Relaxed structures: CdTe/CdSe0.1875Te0.8125 on CdTe(110)

Each layer is strained to the substrate's lattice, and an alloy is one quasirandom cell.

A superlattice of the two layers (Cd64Se6Te58), relaxed in r2SCAN:
128
Lattice="9.232 0 0 0 13.056 0 0 0 36.5002" pbc="T T T"
Cd 0 0.005 1.158
Cd 4.616 0.022 1.173
Te 2.313 4.914 1.18
Te 6.921 4.907 1.189
Cd 9.227 6.538 1.161
Cd 4.623 6.553 1.177
Te 2.313 11.439 1.192
Te 6.919 11.438 1.183
Te 0 1.639 3.472
Te 4.616 1.643 3.489
Cd 2.307 3.27 3.488
Cd 6.925 3.272 3.492
Te -0.001 8.168 3.476
Te 4.617 8.172 3.493
Cd 2.307 9.8 3.491
Cd 6.925 9.804 3.489
Cd 0.001 0.014 5.788
Cd 4.615 0.009 5.796
Te 2.306 4.905 5.797
Te 6.926 4.907 5.795
Cd 0 6.539 5.788
Cd 4.616 6.534 5.796
Te 2.306 11.436 5.795
Te 6.926 11.436 5.797
Te 0.001 1.643 8.101
Te 4.615 1.645 8.101
Cd 2.307 3.277 8.111
Cd 6.926 3.273 8.098
Te 0 8.167 8.101
Te 4.615 8.17 8.101
Cd 2.306 9.8 8.098
Cd 6.925 9.801 8.103
Cd 0.001 0.013 10.413
Cd 4.616 0.009 10.406
Te 2.307 4.902 10.428
Te 6.926 4.907 10.402
Cd 0.001 6.539 10.414
Cd 4.615 6.535 10.407
Te 2.307 11.437 10.4
Te 6.926 11.437 10.409
Te 0 1.633 12.732
Te 4.617 1.639 12.714
Cd 2.307 3.269 12.741
Cd 6.926 3.268 12.702
Te -0.001 8.174 12.722
Te 4.618 8.179 12.705
Cd 2.307 9.806 12.705
Cd 6.926 9.813 12.721
Cd 4.613 0.025 15.034
Te 2.313 4.908 15.049
Te 6.921 4.909 14.996
Cd 0.002 6.532 15.025
Cd 4.617 6.547 15.007
Te 2.312 11.437 15.011
Te 6.92 11.431 15.043
Cd 0.003 0.011 15.053
Te 4.599 1.668 17.338
Cd 6.927 3.278 17.301
Te 4.601 8.123 17.344
Cd 6.928 9.75 17.322
Cd 2.306 9.781 17.293
Te 0.017 1.672 17.352
Cd 2.304 3.34 17.405
Te 0.018 8.128 17.354
Se 2.265 4.887 19.602
Te 6.955 4.915 19.593
Cd 4.504 6.373 19.59
Te 2.268 11.425 19.588
Te 6.965 11.424 19.597
Cd 4.617 12.995 19.59
Cd 0.001 0.068 19.679
Cd 0.099 6.493 19.668
Cd 2.218 3.249 21.732
Se 0.024 1.67 21.822
Te 4.598 1.675 21.805
Cd 7.021 3.159 21.804
Se 0.014 8.133 21.803
Te 4.603 8.145 21.791
Cd 2.212 9.68 21.816
Cd 7.022 9.659 21.808
Cd 0.01 0.079 23.989
Te 2.275 4.897 24.041
Te 6.959 4.899 24.037
Cd 0.005 6.586 23.987
Te 2.276 11.431 24.037
Te 6.959 11.426 24.037
Cd 4.614 6.481 24.058
Cd 4.611 13.031 24.059
Te 0.019 1.664 26.343
Te 4.593 1.663 26.345
Cd 6.931 3.268 26.34
Cd 2.3 9.792 26.331
Cd 6.935 9.768 26.337
Cd 2.293 3.35 26.418
Te 0.015 8.135 26.351
Te 4.603 8.132 26.356
Se 2.27 4.9 28.611
Te 6.951 4.911 28.63
Cd 4.514 6.392 28.608
Te 2.274 11.427 28.63
Te 6.958 11.424 28.622
Cd 4.618 13.01 28.606
Cd 9.231 0.06 28.672
Cd 0.089 6.493 28.666
Cd 2.217 3.247 30.736
Se 0.023 1.672 30.814
Te 4.597 1.678 30.833
Cd 7.02 3.162 30.847
Se 0.015 8.127 30.809
Te 4.601 8.137 30.831
Cd 7.02 9.647 30.826
Cd 2.212 9.675 30.853
Cd 0.006 0.08 32.978
Te 2.267 4.897 33.042
Cd 0.001 6.596 33.004
Te 6.964 11.429 33.041
Te 6.964 4.898 33.088
Cd 4.614 6.468 33.1
Te 2.269 11.429 33.073
Cd 4.613 13.013 33.072
Te 0.002 1.634 35.346
Te 4.612 1.638 35.36
Cd 2.299 3.281 35.369
Cd 6.929 3.265 35.39
Te 4.618 8.176 35.364
Te 9.229 8.176 35.351
Cd 2.302 9.81 35.388
Cd 6.929 9.817 35.368
